Relaxed crystal structures

SiAs2Te4 (R-3m), relaxed in r2SCAN+rVV10:
{"group": "R-3m", "cell": {"a": 4.061, "c": 39.543}, "sites": [["Si", "3a", 0, 0, 0], ["As", "6c", 0, 0, 0.4226], ["Te", "6c", 0, 0, 0.1293], ["Te", "6c", 0, 0, 0.2918]]}

Ge2SbTe4 (R-3m), relaxed in r2SCAN+rVV10:
{"group": "R-3m", "cell": {"a": 4.115, "c": 42.034}, "sites": [["Sb", "3a", 0, 0, 0], ["Ge", "6c", 0, 0, 0.4283], ["Te", "6c", 0, 0, 0.13], ["Te", "6c", 0, 0, 0.2883]]}

ScGe2Te4 (R-3m), no spin, relaxed in r2SCAN+rVV10:
{"group": "R-3m", "cell": {"a": 4.038, "c": 42.486}, "sites": [["Sc", "3a", 0, 0, 0], ["Ge", "6c", 0, 0, 0.428], ["Te", "6c", 0, 0, 0.1297], ["Te", "6c", 0, 0, 0.2925]]}

Mg2ScTe4 (R-3m), relaxed in r2SCAN+rVV10:
{"group": "R-3m", "cell": {"a": 4.09, "c": 42.903}, "sites": [["Sc", "3a", 0, 0, 0], ["Mg", "6c", 0, 0, 0.4246], ["Te", "6c", 0, 0, 0.1261], ["Te", "6c", 0, 0, 0.2932]]}

Pd2ScTe4 (P-3m1), relaxed in r2SCAN+rVV10:
{"group": "P-3m1", "cell": {"a": 4.059, "c": 11.645}, "sites": [["Sc", "1a", 0, 0, 0], ["Pd", "2c", 0, 0, 0.2842], ["Te", "2d", "1/3", "2/3", 0.1481], ["Te", "2d", "1/3", "2/3", 0.5937]]}

YBi2Te4 (R-3m), relaxed in r2SCAN+rVV10:
{"group": "R-3m", "cell": {"a": 4.453, "c": 42.698}, "sites": [["Y", "3a", 0, 0, 0], ["Bi", "6c", 0, 0, 0.4288], ["Te", "6c", 0, 0, 0.132], ["Te", "6c", 0, 0, 0.2923]]}

CaBi2Te4 (R-3m), no spin, relaxed in r2SCAN+rVV10:
{"group": "R-3m", "cell": {"a": 4.427, "c": 42.76}, "sites": [["Ca", "3a", 0, 0, 0], ["Bi", "6c", 0, 0, 0.4251], ["Te", "6c", 0, 0, 0.1311], ["Te", "6c", 0, 0, 0.2899]]}

Ni2ScTe4 (P-3m1), relaxed in r2SCAN+rVV10:
{"group": "P-3m1", "cell": {"a": 3.9, "c": 11.685}, "sites": [["Sc", "1a", 0, 0, 0], ["Ni", "2c", 0, 0, 0.281], ["Te", "2d", "1/3", "2/3", 0.1562], ["Te", "2d", "1/3", "2/3", 0.605]]}
